Relaxed structures: amorphous Ge37As21Se42

A learned potential made each cell by melting and quenching, and DFT then relaxed it at 0 K.

A cell of the glass, with its volume free (As20Ge36Se41), relaxed in r2SCAN+rVV10:
97
Lattice="13.7108 0 0 0 13.7108 0 0 0 13.7108" pbc="T T T"
Ge 6.186 1.574 0.023
Se 2.368 0.557 0.073
As 5.763 10.75 0.174
Se 12.947 6.491 0.386
Ge 1.105 2.527 0.515
Ge 12.781 9.665 0.873
As 10.283 10.127 0.883
Ge 12.736 1.659 1.527
Se 0.182 11.716 1.559
Se 2.085 4.332 1.688
Se 9.586 6.382 1.682
Se 2.71 8.269 1.782
Se 11.028 3.199 2.019
Se 7.592 13.247 2.51
Ge 9.313 8.569 2.551
Ge 0.536 8.776 2.725
Se 3.785 11.951 2.754
Se 4.919 5.453 2.869
Se 6.929 8.878 2.875
Se 7.905 3.197 2.951
Se 4.304 1.667 3.072
As 13.221 0.388 3.627
Ge 8.645 5.379 3.626
Se 0.049 6.669 3.731
Ge 5.463 13.334 3.675
Ge 5.7 3.428 3.824
As 12.242 3.992 3.934
As 11.347 12.522 3.911
Ge 6.576 6.784 3.978
Ge 3.541 9.98 4.203
Ge 9.015 13.385 4.476
Se 0.984 10.37 4.575
As 10.423 9.225 4.66
Ge 11.764 7.179 4.926
As 10.451 5.096 5.298
As 12.661 2.024 5.39
As 1.36 2.64 5.766
Se 3.168 6.197 5.81
As 8.044 11.492 5.762
As 1.934 0.269 5.88
As 9.008 1.658 5.866
As 6 12.804 6.041
Ge 5.395 6.976 6.136
Se 5.409 3.213 6.159
Se 8.931 8.251 6.286
Se 11.745 12.278 6.319
Ge 4.345 10.847 6.554
Ge 1.154 8.947 6.668
Se 12.664 7.655 7.167
As 6.523 5.075 7.307
Ge 10.114 0.155 7.432
Ge 7.064 0.898 7.541
Ge 0.242 13.096 7.454
Ge 3.742 0.421 7.658
As 5.468 8.868 7.742
Se 10.988 3.573 8.011
Ge 10.486 8.268 8.146
As 8.354 12.344 8.096
Ge 1.15 2.817 8.232
Ge 3.071 6.038 8.173
Ge 0.877 10.835 8.433
Se 3.241 11.74 8.571
Se 1.001 5.144 8.95
Se 3.4 8.314 8.95
Se 4.977 4.909 9.091
As 13.501 1.037 9.319
As 11.061 1.514 9.295
Se 11.042 10.353 9.261
Se 2.955 1.855 9.435
Se 9.065 6.965 9.576
Ge 9.948 4.73 9.813
Se 7.798 3.715 10.147
Se 7.165 10.235 10.415
Ge 8.337 1.22 10.728
Se 13.675 7.977 10.651
Ge 9.531 10.344 11.091
Se 5.816 0.318 11.335
Se 0.447 11.704 11.331
Se 6.171 7.088 11.546
Se 11.283 4.568 11.711
Ge 11.807 6.966 11.985
Se 0.852 3.54 12.111
As 2.993 6.642 12.061
Ge 6.905 12.061 12.079
Se 9.298 12.45 12.269
Ge 0.327 9.528 12.393
Se 3.802 10.774 12.494
Ge 7.785 4.407 12.602
Ge 7.085 8.96 12.633
Se 5.33 3.745 12.673
As 9.639 8.538 12.786
Se 8.668 1.945 13.137
Ge 2.56 8.8 13.139
Se 12.086 0.563 13.227
Ge 0.394 13 13.315
Ge 1.307 5.5 13.395
Ge 4.983 6.176 13.572

A cell of the glass, with its volume free (As22Ge38Se43), relaxed in r2SCAN+rVV10:
103
Lattice="14.2041 0 0 0 14.2041 0 0 0 14.2041" pbc="T T T"
Ge 8.754 3.579 0.329
Se 12.646 6.383 0.331
Se 8.664 6.08 0.445
As 2.549 7.9 0.626
Se 4.282 3.142 0.713
Ge 8.523 12.724 0.677
Ge 12.987 4.065 0.797
Se 6.731 0.055 0.989
Ge 2.123 2.454 1.222
Se 1.448 11.87 1.285
Se 10.342 13.811 1.741
Ge 5.755 10.644 1.889
Se 8.146 10.697 1.866
Ge 3.398 13.265 1.916
Se 10.991 3.391 1.966
Se 0.765 4.172 2.162
Se 5.42 8.36 2.388
Se 13.656 8.77 2.408
Ge 9.729 5.607 2.73
As 10.983 11.821 2.941
Se 2.551 0.984 3.133
Ge 4.995 2.368 3.085
Ge 0.302 10.751 3.306
Se 7.76 4.08 3.398
Se 4.623 12.024 3.506
As 13.156 12.776 3.669
As 4.025 4.633 4.003
Ge 0.938 7.649 4.166
Se 7.858 14.177 4.3
Ge 6.457 7.896 4.487
Ge 12.642 4.891 4.746
Ge 6.299 5.445 4.678
Se 8.772 8.536 4.698
Ge 9.577 12.627 4.843
Se 1.646 9.906 5.013
Se 12.945 7.175 5.702
Se 4.503 0.674 5.824
Se 14.173 1.579 5.895
Ge 9.231 10.515 6.049
Ge 12.614 12.288 6.005
Se 10.868 3.823 6.113
As 2.884 4.131 6.103
Ge 0.329 3.914 6.178
Se 4.838 8.451 6.151
Se 10.992 14.001 6.197
Ge 6.644 13.838 6.333
Se 11.604 10.148 6.391
Se 5.881 11.612 6.573
Se 6.895 5.331 6.967
Se 0.495 12.421 7.186
Ge 3.665 2.163 7.485
As 2.51 6.155 7.509
Ge 7.651 10.72 7.896
Ge 0.153 0.469 7.982
Ge 13.255 6.682 8.047
Ge 5.914 7.303 8.007
As 8.12 0.441 8.121
Ge 10.865 4.125 8.463
As 0.628 4.851 8.494
As 3.487 10.411 8.601
As 10.931 6.539 8.906
Se 14.046 8.873 8.975
Se 1.964 1.576 9.092
Se 5.132 2.914 9.145
Se 8.589 3.575 9.064
As 12.22 0.05 9.177
Se 8.57 12.553 9.168
As 4.189 5.947 9.325
Se 3.06 12.715 9.252
Ge 6.227 0.85 9.625
Ge 7.196 8.891 9.573
Ge 11.845 2.346 9.949
Ge 2.039 9.357 10.285
Se 5.046 9.805 10.344
Se 10.687 10.172 10.301
As 5.059 13.071 10.5
Ge 12.464 8.688 10.839
Se 13.789 3.181 11.068
Ge 2.96 7.234 11.087
Ge 8.403 4.455 11.268
As 11.629 6.437 11.281
Se 7.782 6.72 11.253
As 12.883 13.422 11.449
As 10.111 1.694 11.541
Se 0.995 6.026 11.735
As 6.772 1.219 12.018
As 1.359 10.992 12.043
Ge 11.108 11.749 12.035
As 4.34 0.615 12.135
Se 6.41 3.583 12.263
Se 8.847 12.456 12.528
As 10.328 3.888 12.601
Ge 9.64 7.647 12.639
Ge 13.721 9.539 12.729
As 11.651 0.609 13.082
Ge 13.354 2.347 13.219
Se 4.211 7.328 13.168
Ge 0.43 7.396 13.606
As 5.067 10.924 13.753
Se 1.058 1.061 13.865
Ge 2.681 10.253 14.02
Se 12.055 10.689 13.984
Ge 4.803 13.365 14.069

A cell of the glass, with its volume free (As20Ge36Se41), relaxed in r2SCAN+rVV10:
97
Lattice="13.6836 0 0 0 13.6836 0 0 0 13.6836" pbc="T T T"
Se 1.584 5.971 0.092
Se 4.587 3.939 0.329
Se 7.798 5.759 0.609
As 4.856 8.085 0.598
Ge 9.783 9.604 0.646
Se 12.417 11.996 0.606
Se 2.246 11.041 0.752
Ge 2.25 3.746 0.944
Se 11.74 5.347 0.94
Se 5.644 12.3 0.873
Ge 0.906 13.132 1.496
As 7.019 0.425 1.724
Se 13.267 1.877 2.094
Ge 9.664 5.596 2.084
Se 13.442 8.748 2.135
As 8.902 12.343 2.099
As 6.398 6.997 2.175
Ge 11.624 10.356 2.207
Ge 8.104 8.784 2.291
Ge 12.031 3.765 2.716
Se 3.38 0.911 2.816
Ge 1.647 10.185 2.997
Se 9.729 3.543 3.309
Ge 1.743 2.832 3.369
Se 9.762 7.494 3.525
Se 7.597 10.78 3.543
Ge 4.276 10.423 3.601
Se 10.315 13.537 3.608
Se 4.01 4.731 3.862
Ge 2.576 6.798 4.005
Se 0.608 12.235 4.004
Ge 11.894 11.786 4.231
Se 13.263 5.13 4.31
Se 6.777 0.928 4.589
Se 4.594 8.265 4.818
Ge 4.436 0.403 4.895
As 13.393 8.246 5.698
As 3.71 11.842 5.68
Se 13.158 1.471 5.912
Ge 4.773 3.966 5.962
Se 7.187 4.007 6.077
Ge 13.009 3.783 6.285
Se 10.293 9.653 6.267
As 1.643 6.921 6.417
Se 9.89 1.11 6.62
Se 7.464 7.886 6.613
Ge 3.002 8.966 6.619
As 11.741 11.469 6.705
Ge 7.615 0.451 6.777
As 3.729 1.887 6.775
As 0.287 10.282 6.922
Se 10.854 4.569 7.013
Se 7.773 11.752 6.989
Ge 11.363 7.566 7.249
Ge 5.482 11.251 7.289
Ge 6.703 5.823 7.547
Se 4.34 5.558 7.662
Se 0.889 4.056 8.01
Ge 5.747 1.385 8.125
Ge 0.808 1.539 8.119
Ge 10.374 2.657 8.424
Ge 9.087 7.649 8.385
As 4.836 9.106 8.432
As 5.044 12.865 9.074
Ge 13.536 9.528 9.282
Se 12.277 7.567 9.493
As 2.699 12.542 9.539
As 12.296 1.545 9.563
Se 8.738 9.687 9.634
As 7.822 5.988 9.73
Se 6.224 2.9 9.875
Ge 8.596 2.452 10.148
Ge 3.42 10.217 10.123
Se 8.822 0.091 10.161
Ge 6.008 7.61 10.434
Se 12.288 11.331 10.42
Se 1.691 8.677 10.57
Se 2.775 2.55 10.715
Se 4.198 6.11 10.878
As 6.423 11.99 10.932
Se 11.143 4.86 11.053
Ge 10.432 10.004 11.236
Ge 11.007 0.058 11.264
Ge 3.076 0.321 11.532
Ge 12.502 2.944 11.584
As 4.755 10.594 12.124
As 9.393 3.615 12.189
Se 0.867 0.225 12.489
Ge 5.494 13.605 12.542
Ge 1.137 2.695 12.567
As 6.432 8.853 12.557
Se 10.907 8.187 12.725
Se 9.258 11.388 12.824
As 10.871 1.837 13.084
Ge 3.903 6.065 13.237
Se 7.093 1.548 13.266
Ge 0.126 9.958 13.438

A cell of the glass, with its volume free (As22Ge38Se43), relaxed in r2SCAN+rVV10:
103
Lattice="13.9781 0 0 0 13.9781 0 0 0 13.9781" pbc="T T T"
Se 9.036 1.226 0.117
As 1.042 6.715 0.115
Se 7.185 11.77 0.078
As 1.952 3.069 0.261
Se 12.308 8.756 0.332
Ge 0.56 11.996 0.336
Se 11.158 12.348 0.484
Ge 5.448 8.391 0.591
Ge 6.013 4.043 0.823
As 2.404 8.64 0.892
Ge 4.866 0.896 1.032
Se 8.269 4.784 1.02
Se 4.532 5.903 1.194
Ge 0.247 9.745 1.386
Se 0.543 13.785 1.915
Se 4.063 12.945 2.083
Ge 12.137 13.645 2.25
Ge 8.575 2.623 2.255
Se 9.405 9.877 2.313
Ge 6.255 11.996 2.278
As 1.139 5.771 2.457
Se 11.014 6.272 2.481
As 5.806 2.427 2.728
Ge 11.126 1.954 2.857
Se 13.276 3.045 3.187
As 2.279 7.863 3.284
Se 7.809 13.478 3.317
Ge 13.145 6.891 3.393
Se 5.787 10.071 3.481
Ge 9.648 7.91 3.583
As 0.109 9.161 3.794
As 7.354 6.979 4.05
Se 11.93 11.989 4.068
As 4.378 4.07 4.159
As 8.105 4.651 4.413
Ge 9.608 10.877 4.507
Se 10.312 1.222 5.151
Ge 13.145 3.798 5.408
Se 10.674 8.892 5.511
As 7.193 10.74 5.572
Se 1.765 11.919 5.554
Se 4.839 13.974 5.563
Se 13.072 6.134 5.687
Ge 7.196 13.242 5.705
As 6.254 3.827 5.808
Ge 12.251 13.527 6.016
As 9.486 5.782 6.08
Se 4.184 8.927 6.063
Ge 3.093 3.423 6.196
Se 2.397 5.722 6.227
As 7.638 7.366 6.537
Se 0.867 2.53 6.564
Ge 11.229 2.833 6.71
Ge 2.434 10.242 7.053
Se 0.582 8.812 7.313
Ge 1.03 13.581 7.264
Ge 4.072 6.937 7.406
Ge 3.563 0.433 7.544
As 6.179 5.642 7.531
Se 10.805 12.11 7.514
Se 9.562 4.106 7.818
As 7.768 0.897 7.85
As 4.363 2.709 8.202
As 7.4 10.757 8.219
Ge 10.016 0.065 8.65
Se 11.937 1.532 8.59
Ge 1.176 5.54 8.822
Ge 13.113 9.969 8.922
Se 11.787 7.038 9.101
Ge 6.82 12.917 9.108
Ge 3.602 10.819 9.198
Se 5.642 9.565 9.305
Se 3.003 7.229 9.505
Se 0.388 12.266 9.512
Se 4.397 13.148 9.536
Ge 2.703 3.716 9.789
Se 7.397 2.255 10.074
Se 7.968 7.452 10.115
Ge 11.645 4.83 10.416
Se 1.388 1.809 10.524
Ge 10.232 7.755 10.687
Ge 1.873 10.994 10.968
Se 9.934 13.692 11.066
Ge 7.475 0.16 11.159
Se 0.448 9.037 11.173
Se 10.453 10.047 11.247
As 4.303 4.907 11.429
Se 13.952 5.239 11.397
Ge 7.111 9.386 11.834
Ge 10.211 2.265 11.953
Se 4.821 8.589 12.248
Ge 0.367 3.03 12.296
Ge 7.869 5.964 12.386
Se 10.474 6.102 12.425
Ge 12.544 10.085 12.394
As 5.476 3.057 12.549
As 12.78 12.535 12.719
Se 2.619 11.934 13.027
As 3.562 1.606 13.097
Se 12.399 2.009 13.219
Ge 2.902 5.216 13.456
Ge 6.923 0.13 13.606
Se 7.91 7.976 13.909

A cell of the glass, with its volume free (As20Ge36Se41), relaxed in r2SCAN+rVV10:
97
Lattice="13.8352 0 0 0 13.8352 0 0 0 13.8352" pbc="T T T"
Se 12.667 5.754 0.034
Ge 1.424 13.465 0.049
Se 5.073 7.471 0.166
Se 1.621 9.193 0.255
Se 7.247 1.966 0.423
Ge 11.683 13.481 0.352
Ge 10.504 4.913 0.654
Ge 9.874 8.323 1.106
As 5.005 11.37 1.075
Se 11.964 9.497 1.2
Se 2.182 4.929 1.258
Se 9.675 12.943 1.416
Se 13.565 13.366 1.739
Ge 10.415 2.674 1.791
Se 8.075 9.725 1.843
As 2.941 12.565 1.797
As 4.155 0.853 1.906
Ge 13.679 4.91 1.957
Ge 6.188 8.265 2.146
Se 9.803 6.405 2.451
As 2.473 6.935 2.555
Se 12.597 3.054 2.91
As 2.318 2.087 3.033
As 4.53 9.882 3.026
Se 6.379 6.133 3.235
Ge 12.968 8.598 3.157
As 0.276 6.499 3.792
Se 0.683 10.318 3.78
Se 7.16 12.843 4.012
Ge 5.215 0.407 4.073
Se 6.335 2.562 4.066
Ge 4.145 5.908 4.104
Ge 3.989 3.436 4.344
Ge 6.1 10.823 4.66
Se 1.656 0.558 4.793
Se 11.892 12.854 4.787
Se 11.309 8.883 4.901
Se 7.632 9.064 5.161
Ge 12.809 10.779 5.332
Se 9.619 1.541 5.591
Ge 11.917 6.221 5.701
Se 9.418 5.116 5.815
As 3.651 0.356 6.082
Ge 4.125 7.021 6.359
Se 12.913 3.596 6.598
Se 2.009 8.036 6.578
As 3.756 2.774 6.661
Ge 6.267 2.857 6.651
Ge 10.539 13.43 6.682
Ge 5.976 8.664 6.831
Se 5.036 10.891 6.798
Ge 10.493 3.298 6.923
Ge 7.192 5.206 7.061
As 8.677 11.902 7.159
Se 13.474 10.568 7.599
As 9.293 8.409 7.939
Ge 1.989 11.649 7.933
Se 6.081 0.872 8
As 12.691 7.158 7.954
Se 4.262 5.645 8.375
As 11.822 0.224 8.638
Ge 13.495 4.97 8.552
Ge 2.371 9.168 8.696
Se 7.073 8.216 8.884
As 9.823 10.628 8.917
Ge 7.96 13.511 8.856
Ge 9.608 3.146 9.226
Se 7.545 4.327 9.324
Ge 2.043 5.054 9.322
Ge 10.752 7.091 9.449
Ge 12.138 11.642 9.442
Se 2.149 2.731 9.778
Se 1.357 13.167 9.834
As 9.854 0.811 10.022
As 4.126 7.834 10.001
As 0.582 8.303 10.229
Se 6.811 12.221 10.482
Ge 10.599 4.893 10.607
Se 12.914 4.229 10.751
As 2.223 6.677 11.183
Ge 8.855 11.102 11.343
Se 11.369 8.4 11.383
Se 3.84 10.198 11.371
Se 4.543 0.453 11.808
Ge 1.404 9.974 11.831
Ge 3.127 2.325 11.915
Se 7.593 9.026 11.867
Ge 0.597 12.26 11.885
As 6.34 2.147 12.05
Se 12.061 12.082 12.263
Se 4.745 3.964 12.472
As 9.052 5.312 12.512
Ge 9.429 7.75 12.589
Ge 8.824 0.351 13.195
Se 11.104 1.808 13.315
Se 1.305 1.993 13.412
Ge 3.948 9.528 13.678

A cell of the glass, with its volume free (As22Ge38Se43), relaxed in r2SCAN+rVV10:
103
Lattice="14.0955 0 0 0 14.0955 0 0 0 14.0955" pbc="T T T"
Ge 5.427 2.039 0.141
Ge 11.646 3.823 0.142
As 8.202 13.689 0.227
Ge 7.617 5.045 0.302
As 4.383 13.903 0.43
Se 5.34 9.685 0.482
Ge 10.443 0.368 0.596
Se 12.039 12.563 0.641
Se 9.986 5.516 0.703
Ge 2.273 0.697 1.311
Ge 2.197 11.299 1.556
As 7.878 11.976 1.827
Se 6.907 2.614 2.028
As 5.271 7.786 1.992
Se 0.795 13.137 2.118
Ge 2.276 7.633 2.238
Se 0.649 9.544 2.222
As 12.404 3.074 2.41
Se 7.548 7.139 2.402
As 10.218 1.916 2.518
As 12.486 6.861 2.451
As 0.568 5.801 2.608
As 5.471 13.459 2.58
Se 2.436 2.154 3.164
Ge 8.947 9.035 3.205
Ge 4.123 11.435 3.186
As 11.159 4.983 3.494
Se 4.199 5.296 3.578
As 9.348 12.179 3.785
Ge 3.877 0.506 4.128
Ge 5.783 3.518 4.093
Ge 4.682 9.128 4.081
Se 12.323 10.684 4.262
Ge 10.333 0.326 4.377
Ge 12.107 8.33 4.44
Ge 0.647 10.286 4.752
Se 7.046 9.72 4.869
Ge 0.666 5.837 5.042
Se 7.648 4.637 5.144
As 7.203 12.163 5.072
Se 3.099 12.585 5.14
Se 9.958 7.774 5.18
As 12.65 0.111 5.342
Ge 12.536 4.656 5.532
Se 5.153 1.812 5.641
Ge 3.103 5.679 5.665
Se 13.987 7.98 5.96
Se 8.892 1.065 6.152
As 12.577 2.342 6.498
Se 3.73 7.75 6.767
Se 1.69 1.079 7.396
Se 10.341 11.062 7.412
Ge 8.062 11.869 7.353
Ge 11.951 12.925 7.386
Ge 7.523 4.518 7.503
As 3.43 4.109 7.56
Se 11.698 5.621 7.597
Ge 10.478 1.98 7.678
Se 13.682 11.447 7.822
As 1.151 4.983 8.004
Ge 0.258 2.688 8.321
Ge 9.848 4.262 8.362
Ge 4.355 6.204 8.502
Se 6.995 10.049 8.48
Ge 1.499 12.948 8.46
Se 6.632 2.559 8.571
As 6.793 6.58 8.57
Se 3.952 12.217 9.121
Se 7.76 13.477 9.063
Se 11.316 0.308 9.17
Ge 6.166 11.863 9.852
Se 10.564 8.236 10.006
Ge 9.625 10.643 10.008
As 1.086 6.278 10.106
Se 3.555 2.454 10.524
Se 13.343 2.679 10.483
Ge 7.107 5.492 10.727
As 12.738 9.159 10.73
Se 0.946 13.522 10.718
Ge 5.869 3.245 10.761
Se 9.373 4.538 10.83
As 3.472 6.422 10.792
Se 3.695 8.814 10.792
Se 11.937 11.492 11.011
Ge 3.277 13.369 11.273
Ge 0.509 4.408 11.578
As 6.823 1.523 12.22
Se 6.296 11.608 12.168
Ge 8.637 12.183 12.3
Se 7.237 7.14 12.414
Ge 2.425 3.161 12.545
Ge 9.854 7.474 12.469
As 10.836 1.963 12.84
Ge 8.616 3.065 12.923
Se 12.859 8.869 13.139
Se 13.131 5.387 13.167
Ge 3.476 9.095 13.177
Se 2.153 11.105 13.239
Ge 11.438 10.798 13.296
Se 1.045 1.477 13.549
Se 9.255 9.896 13.501
Se 2.245 7.216 13.887
Se 4.069 4.024 14.029
